Relaxed structures: Cmcm BaPdS2(010) on P63/mmc InSe(0001)

3 cells of BaPdS2(010) on 8 of InSe(0001), with [100] along [1-100]; the film is strained by +2.9% and −4.2% in the plane and +0.7% along its normal. The learned potential PET-MAD placed the film on the substrate, for up to three pairs of terminations. DFT then relaxed up to 6 Å on each side of the interface, with the rest of the substrate held and the rest of the film rigid, and the same atoms of each slab alone.

The interface (30 Ba, 48 In, 30 Pd, 60 S and 48 Se atoms), relaxed in r2SCAN+rVV10:
216
Lattice="0 6.9726 0 -16.1025 0 0 0 0 64" pbc="T T F"
Se -16.096 2.33 7.17
Se -12.07 2.33 7.17
Se -8.045 2.33 7.17
Se -4.019 2.33 7.17
Se -14.083 5.816 7.17
Se -10.058 5.816 7.17
Se -6.032 5.816 7.17
Se -2.006 5.816 7.17
In -14.084 1.17 8.439
In -10.058 1.17 8.439
In -6.033 1.17 8.439
In -2.007 1.17 8.439
In -16.097 4.656 8.439
In -12.071 4.656 8.439
In -8.045 4.656 8.439
In -4.02 4.656 8.439
In -14.09 1.162 11.237
In -10.064 1.162 11.237
In -6.038 1.162 11.237
In -2.013 1.162 11.237
In -12.077 4.648 11.237
In -8.051 4.648 11.237
In -4.026 4.648 11.237
In 0 4.648 11.237
Se -12.077 2.324 12.505
Se -8.051 2.324 12.505
Se -4.026 2.324 12.505
Se 0 2.324 12.505
Se -14.09 5.81 12.505
Se -10.064 5.81 12.505
Se -6.038 5.81 12.505
Se -2.013 5.81 12.505
Se -14.09 1.162 15.634
Se -10.064 1.162 15.634
Se -6.038 1.162 15.634
Se -2.013 1.162 15.634
Se -12.077 4.648 15.634
Se -8.051 4.648 15.634
Se -4.026 4.648 15.634
Se 0 4.648 15.634
In -12.077 2.324 16.901
In -8.051 2.324 16.901
In -4.026 2.324 16.901
In 0 2.324 16.901
In -14.09 5.81 16.901
In -10.064 5.81 16.901
In -6.038 5.81 16.901
In -2.013 5.81 16.901
In -12.077 2.324 19.692
In -8.051 2.324 19.692
In -4.026 2.324 19.692
In 0 2.324 19.692
In -14.09 5.81 19.692
In -10.064 5.81 19.692
In -6.038 5.81 19.692
In -2.013 5.81 19.692
Se -14.09 1.162 20.96
Se -10.064 1.162 20.96
Se -6.038 1.162 20.96
Se -2.013 1.162 20.96
Se -12.077 4.648 20.96
Se -8.051 4.648 20.96
Se -4.026 4.648 20.96
Se 0 4.648 20.96
Se -12.077 2.324 24.089
Se -8.051 2.324 24.089
Se -4.026 2.324 24.089
Se 0 2.324 24.089
Se -14.09 5.81 24.089
Se -10.064 5.81 24.089
Se -6.038 5.81 24.089
Se -2.013 5.81 24.089
In -14.097 1.159 25.345
In -10.064 1.158 25.337
In -6.031 1.159 25.345
In -2.013 1.158 25.344
In -16.101 4.655 25.38
In -12.075 4.657 25.352
In -8.053 4.656 25.352
In -4.027 4.655 25.38
In -10.063 1.042 28.108
In -14.131 1.082 28.13
In -5.995 1.082 28.13
In -2.012 1.118 28.131
In -12.066 4.736 28.135
In -8.058 4.734 28.134
In -16.098 4.677 28.194
In -4.03 4.676 28.194
Se -12.072 2.322 29.26
Se -8.054 2.321 29.259
Se -4.016 2.315 29.415
Se -0.009 2.316 29.415
Se -14.076 5.798 29.502
Se -10.061 5.792 29.51
Se -6.05 5.798 29.502
Se -2.013 5.809 29.498
Ba -2.01 2.461 32.439
Ba -12.783 2.458 32.528
Ba -7.341 2.455 32.528
S -15.423 0.585 32.81
S -10.062 0.591 32.827
S -4.701 0.584 32.81
S -15.43 4.313 32.81
S -10.062 4.306 32.831
S -4.694 4.312 32.809
Pd -14.09 5.937 33.899
Pd -11.402 5.938 33.9
Pd -8.721 5.937 33.899
Pd -6.034 5.936 33.899
Pd -3.353 5.939 33.877
Pd -0.668 5.939 33.878
S -12.75 0.6 34.994
S -7.374 0.598 34.994
S -2.011 0.609 34.957
S -12.748 4.305 35.002
S -7.376 4.304 35.001
S -2.01 4.3 34.964
Ba -15.446 2.452 35.527
Ba -10.062 2.451 35.53
Ba -4.678 2.453 35.527
Ba -12.743 5.941 37.672
Ba -7.376 5.941 37.672
Ba -2.008 5.941 37.672
S -15.428 0.822 38.209
S -10.061 0.822 38.209
S -4.693 0.822 38.209
S -15.428 4.086 38.208
S -10.06 4.086 38.208
S -4.693 4.086 38.208
Pd -14.083 2.453 39.273
Pd -11.399 2.454 39.284
Pd -8.716 2.453 39.273
Pd -6.031 2.454 39.284
Pd -3.348 2.453 39.273
Pd -0.664 2.454 39.284
S -12.744 0.822 40.347
S -7.376 0.822 40.347
S -2.009 0.822 40.347
S -12.744 4.087 40.346
S -7.377 4.087 40.346
S -2.009 4.087 40.346
Ba -15.427 5.94 40.883
Ba -10.059 5.94 40.883
Ba -4.692 5.94 40.883
Ba -12.743 2.455 43.045
Ba -7.376 2.455 43.045
Ba -2.008 2.455 43.045
S -15.428 0.6 43.58
S -10.06 0.6 43.58
S -4.693 0.6 43.58
S -15.428 4.308 43.581
S -10.061 4.308 43.581
S -4.693 4.308 43.581
Pd -14.083 5.94 44.645
Pd -8.716 5.94 44.645
Pd -3.348 5.94 44.645
Pd -11.399 5.941 44.656
Pd -6.031 5.941 44.656
Pd -0.664 5.941 44.656
S -12.744 0.6 45.719
S -7.377 0.6 45.719
S -2.009 0.6 45.719
S -12.744 4.308 45.719
S -7.376 4.308 45.719
S -2.009 4.308 45.719
Ba -15.427 2.454 46.256
Ba -10.059 2.454 46.256
Ba -4.692 2.454 46.256
Ba -12.743 5.941 48.417
Ba -7.376 5.941 48.417
Ba -2.008 5.941 48.417
S -15.428 0.822 48.954
S -10.061 0.822 48.954
S -4.693 0.822 48.954
S -15.428 4.086 48.953
S -10.06 4.086 48.953
S -4.693 4.086 48.953
Pd -14.083 2.453 50.018
Pd -11.399 2.454 50.029
Pd -8.716 2.453 50.018
Pd -6.031 2.454 50.029
Pd -3.348 2.453 50.018
Pd -0.664 2.454 50.029
S -12.744 0.822 51.092
S -7.376 0.822 51.092
S -2.009 0.822 51.092
S -12.744 4.087 51.091
S -7.377 4.087 51.091
S -2.009 4.087 51.091
Ba -15.427 5.94 51.628
Ba -10.059 5.94 51.628
Ba -4.692 5.94 51.628
Ba -12.741 2.455 53.776
Ba -7.373 2.455 53.776
Ba -2.006 2.455 53.776
S -15.429 0.609 54.325
S -10.062 0.609 54.325
S -4.694 0.609 54.325
S -15.43 4.31 54.325
S -10.063 4.31 54.325
S -4.695 4.31 54.325
Pd -14.085 5.946 55.44
Pd -11.405 5.947 55.444
Pd -8.718 5.946 55.44
Pd -6.038 5.947 55.444
Pd -3.35 5.946 55.44
Pd -0.67 5.947 55.444
S -12.745 0.614 56.522
S -7.378 0.614 56.522
S -2.01 0.614 56.522
S -12.746 4.309 56.523
S -7.379 4.309 56.523
S -2.011 4.309 56.523
Ba -15.432 2.459 56.801
Ba -10.064 2.459 56.801
Ba -4.697 2.459 56.801

The strained slab of Cmcm BaPdS2(010) alone (30 Ba, 30 Pd and 60 S atoms), relaxed in r2SCAN+rVV10:
120
Lattice="0 6.9726 0 -16.1025 0 0 0 0 38.4" pbc="T T F"
Ba -12.747 2.458 7.049
Ba -7.38 2.457 7.05
Ba -2.012 2.459 7.049
S -15.428 0.608 7.358
S -10.061 0.609 7.359
S -4.694 0.608 7.359
S -15.428 4.312 7.359
S -10.061 4.312 7.359
S -4.693 4.312 7.359
Pd -14.088 5.946 8.432
Pd -11.4 5.946 8.433
Pd -8.721 5.946 8.432
Pd -6.033 5.945 8.433
Pd -3.353 5.946 8.432
Pd -0.665 5.946 8.432
S -12.745 0.609 9.523
S -7.377 0.608 9.523
S -2.009 0.609 9.523
S -12.744 4.31 9.522
S -7.378 4.309 9.522
S -2.009 4.31 9.522
Ba -15.428 2.459 10.075
Ba -10.061 2.46 10.075
Ba -4.694 2.46 10.075
Ba -12.742 5.945 12.222
Ba -7.374 5.945 12.222
Ba -2.007 5.945 12.222
S -15.427 0.826 12.759
S -10.059 0.826 12.759
S -4.692 0.826 12.759
S -15.426 4.09 12.758
S -10.059 4.09 12.758
S -4.691 4.09 12.758
Pd -14.082 2.457 13.823
Pd -11.397 2.458 13.834
Pd -8.714 2.457 13.823
Pd -6.03 2.458 13.834
Pd -3.347 2.457 13.823
Pd -0.662 2.458 13.834
S -12.742 0.826 14.897
S -7.375 0.826 14.897
S -2.007 0.826 14.897
S -12.743 4.09 14.897
S -7.375 4.09 14.897
S -2.008 4.09 14.897
Ba -15.426 5.944 15.433
Ba -10.058 5.944 15.433
Ba -4.691 5.944 15.433
Ba -12.742 2.458 17.595
Ba -7.374 2.458 17.595
Ba -2.007 2.458 17.595
S -15.426 0.604 18.13
S -10.059 0.604 18.13
S -4.691 0.604 18.13
S -15.427 4.312 18.131
S -10.059 4.312 18.131
S -4.692 4.312 18.131
Pd -14.082 5.943 19.195
Pd -11.397 5.944 19.206
Pd -8.714 5.943 19.195
Pd -6.03 5.944 19.206
Pd -3.347 5.943 19.195
Pd -0.662 5.944 19.206
S -12.743 0.604 20.269
S -7.375 0.604 20.269
S -2.008 0.604 20.269
S -12.742 4.312 20.269
S -7.375 4.312 20.269
S -2.007 4.312 20.269
Ba -15.426 2.458 20.806
Ba -10.058 2.458 20.806
Ba -4.691 2.458 20.806
Ba -12.742 5.945 22.967
Ba -7.374 5.945 22.967
Ba -2.007 5.945 22.967
S -15.427 0.826 23.504
S -10.059 0.826 23.504
S -4.692 0.826 23.504
S -15.426 4.09 23.503
S -10.059 4.09 23.503
S -4.691 4.09 23.503
Pd -14.082 2.457 24.568
Pd -11.397 2.458 24.579
Pd -8.714 2.457 24.568
Pd -6.03 2.458 24.579
Pd -3.347 2.457 24.568
Pd -0.662 2.458 24.579
S -12.742 0.826 25.642
S -7.375 0.826 25.642
S -2.007 0.826 25.642
S -12.743 4.09 25.642
S -7.375 4.09 25.642
S -2.008 4.09 25.642
Ba -15.426 5.944 26.178
Ba -10.058 5.944 26.178
Ba -4.691 5.944 26.178
Ba -12.739 2.459 28.327
Ba -7.372 2.459 28.327
Ba -2.004 2.459 28.327
S -15.428 0.612 28.875
S -10.06 0.612 28.875
S -4.693 0.612 28.875
S -15.429 4.314 28.876
S -10.061 4.314 28.876
S -4.694 4.314 28.876
Pd -14.084 5.95 29.99
Pd -8.716 5.95 29.99
Pd -3.349 5.95 29.99
Pd -11.404 5.95 29.994
Pd -6.036 5.95 29.994
Pd -0.669 5.95 29.994
S -12.744 0.618 31.072
S -7.377 0.618 31.072
S -2.009 0.618 31.072
S -12.745 4.312 31.073
S -7.377 4.312 31.073
S -2.01 4.312 31.073
Ba -15.43 2.463 31.351
Ba -10.063 2.463 31.351
Ba -4.695 2.463 31.351
